Relaxed crystal structures

Nb4VO5 (R-3m), relaxed in r2SCAN+U:
{"group": "R-3m", "cell": {"a": 5.933, "c": 36.254}, "sites": [["V", "9e", 0.5, 0, 0], ["Nb", "18h", 0.8409, 0.1591, 0.0658], ["Nb", "18h", 0.1657, 0.8343, 0.1322], ["O", "18h", 0.1677, 0.8323, 0.0332], ["O", "18h", 0.502, 0.498, 0.0998], ["O", "9d", 0.5, 0, 0.5]]}

CoVO4 (P43), relaxed in r2SCAN+U:
{"group": "P4_3", "cell": {"a": 6.312, "c": 5.613}, "sites": [["Co", "4a", 0.2482, 0.2446, 0], ["V", "4a", 0.2257, 0.7305, 0.7668], ["O", "4a", 0.0538, 0.2479, 0.7369], ["O", "4a", 0.0568, 0.2503, 0.2528], ["O", "4a", 0.2492, 0.5654, 0.5105], ["O", "4a", 0.2476, 0.5458, -0.0035]]}

RhVO4 (P43), relaxed in HSE06:
{"group": "P4_3", "cell": {"a": 6.564, "c": 5.787}, "sites": [["Rh", "4a", 0.2458, 0.2445, 0], ["V", "4a", 0.211, 0.729, 0.7767], ["O", "4a", 0.0568, 0.2476, 0.7281], ["O", "4a", 0.0535, 0.2501, 0.2664], ["O", "4a", 0.2483, 0.5809, 0.5335], ["O", "4a", 0.2438, 0.5478, 0.9916]]}

RhVO4 (Cc), relaxed in r2SCAN+U:
{"group": "Cc", "cell": {"a": 5.81, "b": 9.256, "c": 5.499, "beta": 123.12}, "sites": [["Rh", "4a", 0, 0.88, 0], ["V", "4a", 0.4993, 0.8796, 0.0446], ["O", "4a", 0.1667, 0.031, 0.2957], ["O", "4a", 0.8643, 0.7249, 0.7065], ["O", "4a", 0.6305, 0.0271, 0.3018], ["O", "4a", 0.3182, 0.7102, 0.6846]]}

RhVO4 (Cm), no spin, relaxed in r2SCAN+U:
{"group": "Cm", "cell": {"a": 6.501, "b": 6.422, "c": 5.838, "beta": 90.84}, "sites": [["Rh", "2a", 0, 0, 0], ["Rh", "2a", 0.4931, 0, 0.743], ["V", "2a", 0.0216, 0, 0.4899], ["V", "2a", 0.5163, 0, 0.2296], ["O", "2a", 0.2959, 0, 0.4815], ["O", "2a", 0.3019, 0, 0.0155], ["O", "2a", 0.682, 0, 0.4756], ["O", "2a", 0.6973, 0, 0.0089], ["O", "4b", 0.4961, 0.2978, 0.2647], ["O", "4b", 0.4976, 0.3104, 0.7285]]}

RhVO4 (Pc), no spin, relaxed in r2SCAN+U:
{"group": "Pc", "cell": {"a": 5.816, "b": 4.569, "c": 5.473, "beta": 123.26}, "sites": [["V", "2a", 0.235, 0.7401, 0.03], ["Rh", "2a", 0.7381, 0.7503, 0.9769], ["O", "2a", 0.1041, 0.9618, 0.1844], ["O", "2a", 0.9081, 0.5581, 0.7777], ["O", "2a", 0.3779, 0.4517, 0.2964], ["O", "2a", 0.5685, 0.0717, 0.6751]]}

RhVO4 (Pnc2), relaxed in r2SCANh:
{"group": "Pnc2", "cell": {"a": 4.914, "b": 4.375, "c": 5.554}, "sites": [["Rh", "2a", 0, 0, 0], ["V", "2b", 0.5, 0, 0.2253], ["O", "4c", 0.1925, 0.2296, 0.2604], ["O", "4c", 0.345, 0.7452, 0.5166]]}

RhVO4 (Pnc2), relaxed in r2SCAN+U:
{"group": "Pnc2", "cell": {"a": 4.897, "b": 4.381, "c": 5.616}, "sites": [["Rh", "2a", 0, 0, 0], ["V", "2b", 0.5, 0, 0.3337], ["O", "4c", 0.1914, 0.2245, 0.2587], ["O", "4c", 0.3426, 0.7424, 0.5226]]}
